Relaxed surfaces of AgBiMnTeO6 (P21)

Miller indices refer to the conventional cell with roughly a = 5.5 Å, b = 5.7 Å, c = 8.0 Å, beta = 90.2°. A slab's termination, or an adsorbate's site, needn't be the most stable one. Unless it was free, the lattice is the bulk crystal's, which may come from another functional.

A (10-2) slab (16 Ag, 16 Bi, 16 Mn, 96 O and 16 Te atoms), relaxed in r2SCAN:
160
Lattice="11.2745 0 0 0.0109 13.6825 0 0 0 27.0673" pbc="T T F"
O 1.04 12.119 7.472
O 6.677 12.119 7.472
O 4.236 12.357 7.577
O 9.874 12.357 7.577
Bi 5.171 10.415 7.896
Bi 10.809 10.416 7.896
Ag 0.195 3.069 7.98
Ag 5.832 3.069 7.98
Te 5.45 6.762 7.954
Te 11.088 6.762 7.954
O 2.941 9.932 8.016
O 8.579 9.932 8.016
Mn 5.618 13.536 8.038
Mn 11.255 13.536 8.038
O 2.553 3.371 8.187
O 8.19 3.371 8.187
O 1.699 0.767 8.438
O 7.336 0.767 8.438
O 4.49 1.33 8.639
O 10.127 1.33 8.639
O 1.473 7.296 8.605
O 7.11 7.296 8.605
O 5.283 5.16 8.895
O 10.92 5.16 8.895
Bi 2.545 12.152 9.022
Bi 8.182 12.151 9.02
O 4.385 7.836 9.073
O 10.022 7.836 9.073
Ag 2.693 5.371 9.293
Ag 8.33 5.371 9.293
Te 2.804 2.005 9.436
Te 8.441 2.005 9.436
Mn 2.708 8.873 9.48
Mn 8.346 8.873 9.48
O 1.229 10.162 9.862
O 6.867 10.162 9.862
O 4.362 10.583 9.976
O 9.999 10.583 9.976
O 0.278 12.724 10.006
O 5.916 12.724 10.006
O 1.319 2.691 10.573
O 6.956 2.69 10.573
O 3.959 3.061 10.653
O 9.597 3.06 10.653
O 3.028 0.603 10.809
O 8.666 0.602 10.808
Mn 5.541 4.407 10.876
Mn 11.178 4.407 10.876
Ag 0.095 7.707 11.118
Ag 5.733 7.707 11.117
Te 0.12 11.17 11.202
Te 5.757 11.17 11.202
Bi 5.278 0.839 11.331
Bi 10.915 0.839 11.331
O 2.561 7.969 11.279
O 8.199 7.968 11.279
O 1.786 5.246 11.601
O 7.423 5.246 11.601
O 4.455 5.881 11.824
O 10.092 5.88 11.824
O 1.714 11.716 12.051
O 7.351 11.716 12.051
O 4.673 12.415 12.24
O 10.31 12.415 12.24
O 5.416 9.69 12.307
O 11.053 9.69 12.307
Bi 2.441 3.171 12.585
Bi 8.078 3.171 12.585
Te 2.832 6.572 12.574
Te 8.469 6.571 12.574
Ag 3.006 9.934 12.65
Ag 8.643 9.934 12.65
Mn 2.789 13.254 12.863
Mn 8.426 13.254 12.863
O 0.188 3.41 13.12
O 5.826 3.411 13.12
O 1.145 0.918 13.249
O 6.782 0.918 13.249
O 4.149 1.289 13.43
O 9.786 1.289 13.43
O 1.335 7.217 13.644
O 6.972 7.217 13.644
O 3.969 7.589 13.82
O 9.607 7.589 13.82
O 3.011 5.096 13.954
O 8.648 5.095 13.954
Mn 5.609 8.934 14.205
Mn 11.246 8.934 14.205
Ag 0.189 12.251 14.422
Ag 5.827 12.251 14.422
Te 0.01 1.934 14.498
Te 5.647 1.934 14.498
Bi 5.263 5.336 14.488
Bi 10.9 5.336 14.488
O 1.859 9.772 14.833
O 7.496 9.772 14.833
O 2.607 12.496 14.76
O 8.244 12.496 14.759
O 4.537 10.464 15.023
O 10.175 10.464 15.024
O 1.635 2.622 15.247
O 7.272 2.621 15.247
O 4.604 3.26 15.473
O 10.241 3.26 15.474
Bi 2.468 7.668 15.742
Bi 8.106 7.668 15.742
O 5.378 0.537 15.793
O 11.015 0.537 15.793
Te 2.943 11.017 15.869
Te 8.581 11.017 15.869
Ag 2.91 0.795 15.955
Ag 8.547 0.794 15.954
Mn 2.724 4.097 16.194
Mn 8.361 4.097 16.194
O 0.219 7.903 16.264
O 5.856 7.903 16.264
O 1.149 5.445 16.418
O 6.786 5.445 16.418
O 4.145 5.817 16.5
O 9.782 5.817 16.501
O 3.1 9.465 17.069
O 8.737 9.466 17.07
O 1.548 11.608 17.094
O 7.186 11.608 17.094
O 4.056 12.029 17.21
O 9.694 12.029 17.21
Te 5.632 6.501 17.637
Te 11.27 6.501 17.637
Mn 5.532 13.315 17.593
Mn 11.169 13.315 17.594
Ag 5.508 3.133 17.781
Ag 11.146 3.134 17.781
O 1.56 0.671 17.999
O 7.198 0.671 17.998
Bi 5.368 10.038 18.051
Bi 11.005 10.039 18.051
O 2.464 3.346 18.174
O 8.101 3.347 18.174
O 1.683 7.177 18.432
O 7.32 7.177 18.432
O 4.286 1.209 18.472
O 9.924 1.21 18.472
O 4.531 7.738 18.639
O 10.168 7.738 18.639
O 5.381 5.135 18.885
O 11.019 5.135 18.885
Mn 2.804 8.652 19.033
Mn 8.441 8.652 19.033
Te 2.626 1.745 19.118
Te 8.263 1.745 19.118
Ag 3.023 5.435 19.089
Ag 8.66 5.435 19.09
O 0.13 12.254 19.058
O 5.767 12.255 19.057
Bi 2.358 11.773 19.176
Bi 7.995 11.773 19.176
O 1.423 9.83 19.496
O 7.06 9.83 19.496
O 3.863 10.069 19.598
O 9.5 10.069 19.599

A (10-2) slab (16 Ag, 16 Bi, 16 Mn, 96 O and 16 Te atoms), relaxed in r2SCAN:
160
Lattice="11.2745 0 0 0.0109 13.6825 0 0 0 28.5793" pbc="T T F"
O 0.891 8.717 7.731
O 6.529 8.717 7.731
O 0.986 12.182 8.144
O 6.623 12.182 8.144
O 4.052 12.674 8.256
O 9.69 12.674 8.256
Bi 5.351 10.444 8.534
Bi 10.988 10.444 8.534
Te 0.318 7.142 8.622
Te 5.955 7.142 8.623
Mn 5.5 13.66 8.657
Mn 11.137 13.66 8.657
Ag 0.126 3.423 8.812
Ag 5.763 3.423 8.812
O 2.542 3.547 8.899
O 8.179 3.547 8.899
O 1.649 0.879 9.133
O 7.286 0.879 9.133
O 4.493 1.524 9.299
O 10.131 1.524 9.299
O 4.561 8.035 9.524
O 10.198 8.035 9.524
Bi 2.51 12.505 9.771
Bi 8.147 12.505 9.772
O 1.647 7.301 9.932
O 7.284 7.301 9.933
Te 2.788 2.159 10.09
Te 8.426 2.159 10.09
Ag 3.072 5.541 10.072
Ag 8.709 5.542 10.072
O 5.366 5.203 10.191
O 11.003 5.203 10.191
O 1.014 10.245 10.378
O 6.652 10.246 10.378
Mn 2.851 8.859 10.517
Mn 8.488 8.859 10.517
O 0.059 12.744 10.62
O 5.696 12.744 10.62
O 4.057 10.586 10.68
O 9.694 10.586 10.68
O 1.334 2.776 11.289
O 6.971 2.776 11.289
O 3.002 0.651 11.362
O 8.639 0.651 11.362
O 3.977 3.08 11.408
O 9.614 3.08 11.408
Mn 5.511 4.398 11.76
Mn 11.149 4.398 11.76
Te 5.572 11.169 11.801
Te 11.209 11.169 11.801
Bi 5.226 0.873 11.939
Bi 10.863 0.873 11.939
Ag 0.035 7.622 11.851
Ag 5.672 7.622 11.852
O 2.72 8.021 12.354
O 8.357 8.021 12.354
O 1.74 5.31 12.494
O 7.377 5.31 12.494
O 1.547 11.75 12.653
O 7.184 11.75 12.653
O 4.434 5.79 12.835
O 10.071 5.79 12.835
O 4.53 12.409 12.899
O 10.167 12.409 12.899
O 5.338 9.681 12.953
O 10.975 9.681 12.953
Bi 2.434 3.145 13.334
Bi 8.071 3.145 13.334
Te 2.791 6.557 13.514
Te 8.428 6.557 13.514
Ag 2.854 10.046 13.526
Ag 8.492 10.046 13.526
O 0.117 3.441 13.661
O 5.754 3.441 13.661
Mn 2.694 13.181 13.656
Mn 8.331 13.181 13.656
O 1.172 1.009 13.796
O 6.809 1.009 13.797
O 4.11 1.277 14.011
O 9.747 1.277 14.011
O 1.292 7.23 14.563
O 6.929 7.23 14.562
O 3.993 7.494 14.78
O 9.63 7.494 14.781
O 2.934 5.063 14.918
O 8.571 5.063 14.918
Mn 5.509 9.006 14.916
Mn 11.146 9.006 14.916
Ag 0.038 12.137 15.047
Ag 5.675 12.137 15.048
Te 5.609 1.947 15.063
Te 11.246 1.947 15.063
Bi 5.252 5.36 15.245
Bi 10.889 5.36 15.245
O 2.527 12.503 15.615
O 8.165 12.503 15.615
O 1.617 2.712 15.742
O 7.254 2.712 15.742
O 1.714 9.775 15.674
O 7.351 9.775 15.674
O 4.367 10.431 15.922
O 10.004 10.431 15.922
O 4.56 3.193 16.084
O 10.197 3.193 16.084
O 5.535 0.481 16.218
O 11.172 0.481 16.218
Bi 2.411 7.633 16.638
Bi 8.048 7.633 16.638
Ag 2.852 0.877 16.722
Ag 8.489 0.878 16.722
Mn 2.692 4.106 16.817
Mn 8.329 4.106 16.817
Te 2.754 11.017 16.772
Te 8.392 11.017 16.772
O 1.158 5.425 17.168
O 6.795 5.425 17.168
O 0.186 7.854 17.216
O 5.824 7.854 17.216
O 4.154 5.729 17.289
O 9.791 5.729 17.289
O 1.239 11.602 17.886
O 6.876 11.602 17.887
O 2.878 9.443 17.955
O 8.516 9.443 17.955
Mn 0.033 13.327 18.057
Mn 5.67 13.327 18.057
O 3.834 11.942 18.198
O 9.472 11.942 18.198
O 2.544 3.303 18.388
O 8.18 3.304 18.388
Ag 0.25 2.964 18.505
Ag 5.887 2.964 18.505
Te 5.611 6.347 18.487
Te 11.248 6.347 18.487
O 4.465 1.204 18.651
O 10.102 1.205 18.651
Bi 5.325 9.683 18.807
Bi 10.962 9.683 18.806
O 1.74 0.467 19.039
O 7.377 0.467 19.039
O 1.68 6.981 19.277
O 7.317 6.981 19.277
O 4.475 7.627 19.447
O 10.112 7.627 19.447
O 5.364 4.959 19.678
O 11.001 4.959 19.678
Ag 2.95 5.083 19.767
Ag 8.587 5.083 19.767
Mn 2.677 8.527 19.92
Mn 8.314 8.527 19.92
Te 3.126 1.364 19.951
Te 8.763 1.365 19.95
Bi 2.53 11.746 20.039
Bi 8.168 11.746 20.039
O 1.23 9.514 20.32
O 6.868 9.514 20.32
O 3.8 10.006 20.433
O 9.438 10.006 20.433
O 3.702 13.471 20.848
O 9.339 13.472 20.848

A (011) slab (12 Ag, 12 Bi, 12 Mn, 72 O and 12 Te atoms), relaxed in r2SCAN with the first 44 atoms held:
120
Lattice="11.0458 0 0 5.4761 9.9063 0 0 0 28.366" pbc="T T F"
Mn 9.602 9.749 11.865
Mn 15.125 9.749 11.865
Mn 6.866 5.17 12.125
Mn 12.388 5.17 12.125
O 7.809 9.108 12.768
O 13.332 9.108 12.768
O 3.678 1.922 13.013
O 9.201 1.922 13.013
O 3.13 4.552 13.042
O 8.653 4.552 13.042
Ag 4.045 6.721 13.048
Ag 9.568 6.721 13.048
O 5.653 3.714 13.083
O 11.176 3.714 13.083
O 6.416 6.704 13.423
O 11.939 6.704 13.423
Bi 1.326 1.626 13.462
Bi 6.849 1.626 13.462
O 5.286 9.363 13.564
O 10.809 9.363 13.564
Te 6.829 8.351 14.247
Te 12.352 8.351 14.247
Te 4.11 3.434 14.272
Te 9.633 3.434 14.272
O 8.474 7.714 15.057
O 13.997 7.714 15.057
O 1.785 0.155 15.22
O 7.308 0.155 15.22
O 5.259 2.153 15.205
O 10.782 2.153 15.205
O 2.463 2.901 15.15
O 7.986 2.901 15.15
Ag 6.893 5.131 15.375
Ag 12.416 5.131 15.375
O 4.521 4.787 15.522
O 10.044 4.787 15.522
Bi 9.614 9.746 15.655
Bi 15.137 9.746 15.655
O 5.678 7.933 15.776
O 11.201 7.933 15.776
Mn 4.073 6.541 16.501
Mn 9.596 6.541 16.501
Mn 1.337 1.962 16.76
Mn 6.86 1.962 16.76
Mn 3.887 3.25 7.761
O 2.404 2.056 8.023
Ag 9.522 0.885 8.071
O 7.862 2.399 8.206
O 3.637 5.076 8.301
O 14.459 7.792 8.257
Mn 6.823 8.389 8.299
Mn 12.71 8.454 8.322
Ag 4.009 0.192 8.418
O 9.314 5.231 8.366
O 8.708 7.94 8.423
O 5.826 6.737 8.49
O 11.291 7.056 8.525
O 0.55 0.178 8.647
O 6.27 0.152 8.661
Bi 7.211 4.745 8.737
Bi 12.214 4.894 8.84
O 5.32 2.704 8.937
O 10.961 2.798 8.947
Te 4.176 6.558 9.486
Te 9.666 6.716 9.533
Te 1.318 1.659 9.582
Te 6.835 1.682 9.631
O 13.478 6.134 10.342
O 2.799 0.827 10.429
O 8.006 6.111 10.425
O 8.428 1.004 10.479
O 1.903 3.398 10.451
O 10.846 5.395 10.532
O 7.265 3.435 10.573
O 5.164 5.309 10.62
O 4.505 7.936 10.798
O 10.036 7.98 10.898
Bi 9.673 3.035 11.017
Ag 6.755 8.136 11.021
Ag 12.356 8.098 11.016
O 5.689 1.246 11.124
O 11.192 1.301 11.126
Bi 4.189 3.208 11.107
O 7.907 5.675 17.34
O 13.352 5.727 17.319
O 3.171 1.33 17.517
Ag 9.523 3.458 17.469
O 14.637 8.614 17.547
O 8.716 1.324 17.594
O 9.119 8.626 17.554
O 5.656 0.473 17.693
O 11.177 0.498 17.761
Ag 4.251 3.396 17.821
O 6.612 3.422 18.189
Bi 12.337 8.395 18.243
O 11.887 3.478 18.281
Bi 6.766 8.422 18.295
O 5.355 6.072 18.388
O 10.817 6.168 18.4
Te 4.07 0.203 18.847
Te 9.596 0.154 18.902
Te 12.531 5.18 18.941
Te 7.099 5.078 18.969
O 3.114 4.443 19.672
O 8.802 4.49 19.731
O 7.693 6.829 19.718
O 13.112 6.833 19.741
O 7.877 9.718 19.691
O 13.383 9.68 19.693
O 5.037 8.664 19.765
O 10.559 8.71 19.767
O 4.462 1.583 20.019
Ag 6.753 1.785 20.048
Mn 10.447 3.22 20.066
O 9.96 1.423 20.223
Ag 2.15 2.184 20.194
Bi 4.367 6.187 20.315
Bi 9.811 6.58 20.311
O 6.079 4.765 20.533
O 11.506 4.796 20.551

A (10-1) slab (12 Ag, 12 Bi, 12 Mn, 72 O and 12 Te atoms), relaxed in r2SCAN:
120
Lattice="11.2745 0 0 -5.6316 9.8122 0 0 0 27.9621" pbc="T T F"
O 0.795 7.73 7.893
O 6.432 7.73 7.893
Bi 2.423 1.03 8.039
Bi 8.06 1.029 8.039
O 1.709 3.062 8.09
O 7.347 3.061 8.09
Ag 0.02 5.336 8.257
Ag 5.657 5.336 8.257
Mn -2.944 7.447 8.336
Mn 2.693 7.447 8.336
O -1.622 8.834 8.365
O 4.016 8.834 8.365
O -1.214 3.446 8.504
O 4.423 3.446 8.505
O 0.454 0.612 8.724
O 6.091 0.612 8.724
O -3.129 5.57 8.791
O 2.509 5.57 8.791
Te 2.828 3.85 9.42
Te 8.466 3.85 9.42
Te -0.011 8.591 9.393
Te 5.626 8.591 9.393
O 2.976 1.763 9.987
O 8.614 1.763 9.987
O -0.474 6.905 10.181
O 5.163 6.905 10.18
O -3.904 8.705 10.257
O 1.733 8.705 10.257
Bi -0.317 2.003 10.52
Bi 5.32 2.003 10.52
O 1.37 3.957 10.714
O 7.007 3.957 10.714
O -0.85 9.548 10.871
O 4.788 9.548 10.871
O -1.687 4.2 10.99
O 3.95 4.2 10.99
Ag -2.667 6.9 10.977
Ag 2.971 6.901 10.977
Mn -0.056 5.445 11.609
Mn 5.581 5.445 11.609
Mn 2.777 0.094 11.728
Mn 8.415 0.094 11.728
O 1.167 1.395 12.393
O 6.804 1.395 12.393
O 4.127 1.653 12.672
O 9.765 1.653 12.672
O 1.738 5.965 12.743
O 7.376 5.965 12.743
Bi 2.464 3.624 12.84
Bi 8.101 3.624 12.84
Ag 0.064 8.43 12.828
Ag 5.702 8.43 12.828
O 0.161 3.733 13.204
O 5.799 3.733 13.203
O -1.193 6.429 13.162
O 4.444 6.43 13.162
O -3.05 8.565 13.362
O 2.588 8.565 13.362
Te -0.022 1.86 13.9
Te 5.615 1.86 13.901
Te -2.837 6.841 14.127
Te 2.8 6.841 14.127
O 5.399 0.135 14.66
O 11.037 0.135 14.66
O -2.654 4.97 14.826
O 2.983 4.97 14.826
O 1.622 2.269 14.864
O 7.259 2.269 14.864
Ag 2.879 0.27 15.195
Ag 8.516 0.27 15.195
Bi -0.351 5.081 15.188
Bi 5.286 5.081 15.188
O -1.085 2.734 15.285
O 4.552 2.734 15.285
O 1.312 7.054 15.352
O 6.949 7.054 15.352
O -1.646 7.305 15.633
O 3.991 7.305 15.633
Mn -0.032 8.609 16.297
Mn 5.605 8.609 16.297
Mn 2.768 3.256 16.418
Mn 8.405 3.256 16.418
Ag 0.152 1.802 17.049
Ag 5.79 1.802 17.049
O 1.137 4.498 17.038
O 6.774 4.498 17.038
O -3.662 8.965 17.154
O 1.975 8.965 17.154
O -1.442 4.748 17.315
O 4.195 4.748 17.315
Bi -3.127 6.698 17.51
Bi 2.51 6.698 17.509
O 2.343 1.796 17.845
O 7.981 1.796 17.845
O -1.079 9.808 17.767
O 4.558 9.807 17.767
O 0.168 6.938 18.042
O 5.805 6.938 18.042
Te 2.808 0.11 18.631
Te 8.446 0.11 18.631
Te 0.018 4.85 18.609
Te 5.655 4.85 18.609
O -0.31 3.131 19.238
O 5.329 3.132 19.238
O -2.353 8.088 19.3
O 3.284 8.087 19.3
O 1.614 5.251 19.523
O 7.252 5.251 19.523
Mn -0.122 1.254 19.69
Mn 5.515 1.253 19.689
O -4.432 9.678 19.66
O 1.205 9.678 19.661
Ag 2.844 3.36 19.773
Ag 8.48 3.36 19.773
O -1.097 5.641 19.941
O 4.54 5.641 19.941
Bi -0.385 7.673 19.988
Bi 5.252 7.673 19.988
O 3.616 0.971 20.131
O 9.254 0.97 20.132

A (110) slab (8 Ag, 8 Bi, 8 Mn, 48 O and 8 Te atoms, net moment 2 μB), relaxed in r2SCAN with the first 32 atoms held:
80
Lattice="7.8956 0 0 -0.0363 8.1457 0 0 0 28.8493" pbc="T T F"
Bi 2.476 3.911 11.546
Bi 6.387 4.132 11.508
O 6.514 1.738 12.783
O 0.522 4.114 12.811
O 6.71 6.136 12.793
O 4.178 0.133 13.116
Te 4.652 1.956 13.237
Mn 0.664 1.749 13.287
Te 0.7 6.072 13.251
Mn 4.595 6.278 13.291
O 5.078 3.915 13.434
O 2.779 2.481 13.464
O 2.592 5.624 13.555
O 0.803 7.894 13.733
O 5.069 1.883 15.131
O 0.436 5.541 15.116
Ag 6.575 8.069 15.142
Ag 2.69 8.086 15.206
O 0.355 2.389 15.285
O 5.056 6.282 15.342
Bi 6.343 3.893 15.489
Bi 2.358 4.114 15.451
O 2.486 1.72 16.726
O 2.681 6.118 16.736
O 4.389 4.096 16.754
O 0.149 0.114 17.059
Mn 4.531 1.731 17.231
Te 0.623 1.937 17.18
Te 4.567 6.054 17.194
Mn 0.566 6.259 17.234
O 6.646 2.463 17.407
O 1.05 3.897 17.377
Ag 3.421 0.042 7.307
O 5.261 1.767 7.394
O 0.511 2.437 7.375
Ag 6.633 8.019 7.392
Bi 6.374 3.498 7.502
O 4.908 6.455 7.48
Bi 2.302 4.531 7.604
O 0.611 5.834 7.632
O 2.646 1.573 8.781
O 4.539 4.164 8.854
O 2.747 6.134 9.049
O 0.239 0.144 9.204
Te 0.84 1.938 9.217
Te 4.733 6.076 9.336
Mn 4.647 1.73 9.382
O 1.399 3.871 9.419
Mn 0.656 6.288 9.41
O 6.882 2.623 9.474
O 6.655 5.733 9.659
O 4.78 7.883 9.905
O 1.198 1.936 11.133
O 4.493 5.513 11.193
Ag 2.68 8.106 11.246
O 4.381 2.414 11.328
O 1.147 6.306 11.341
Ag 6.695 8.126 11.295
O 6.448 5.637 17.449
O 4.654 7.905 17.569
O 4.217 5.661 19.017
Ag 2.604 7.949 18.996
O 1.148 1.656 19.062
Ag 6.441 8.104 19.09
O 4.392 2.264 19.405
O 0.94 6.186 19.45
Bi 6.289 3.894 19.61
Bi 2.447 4.246 19.782
O 6.738 1.816 20.531
O 0.427 3.715 20.732
Mn 0.6 1.885 20.764
O 6.463 6.428 20.771
O 4.068 8.014 20.884
Mn 4.537 6.115 21.115
Te 4.292 1.71 21.239
O 4.901 4.29 21.231
O 2.459 2.269 21.324
Te 0.452 6.438 21.297
O 0.764 0.138 21.433
O 2.728 5.7 21.369
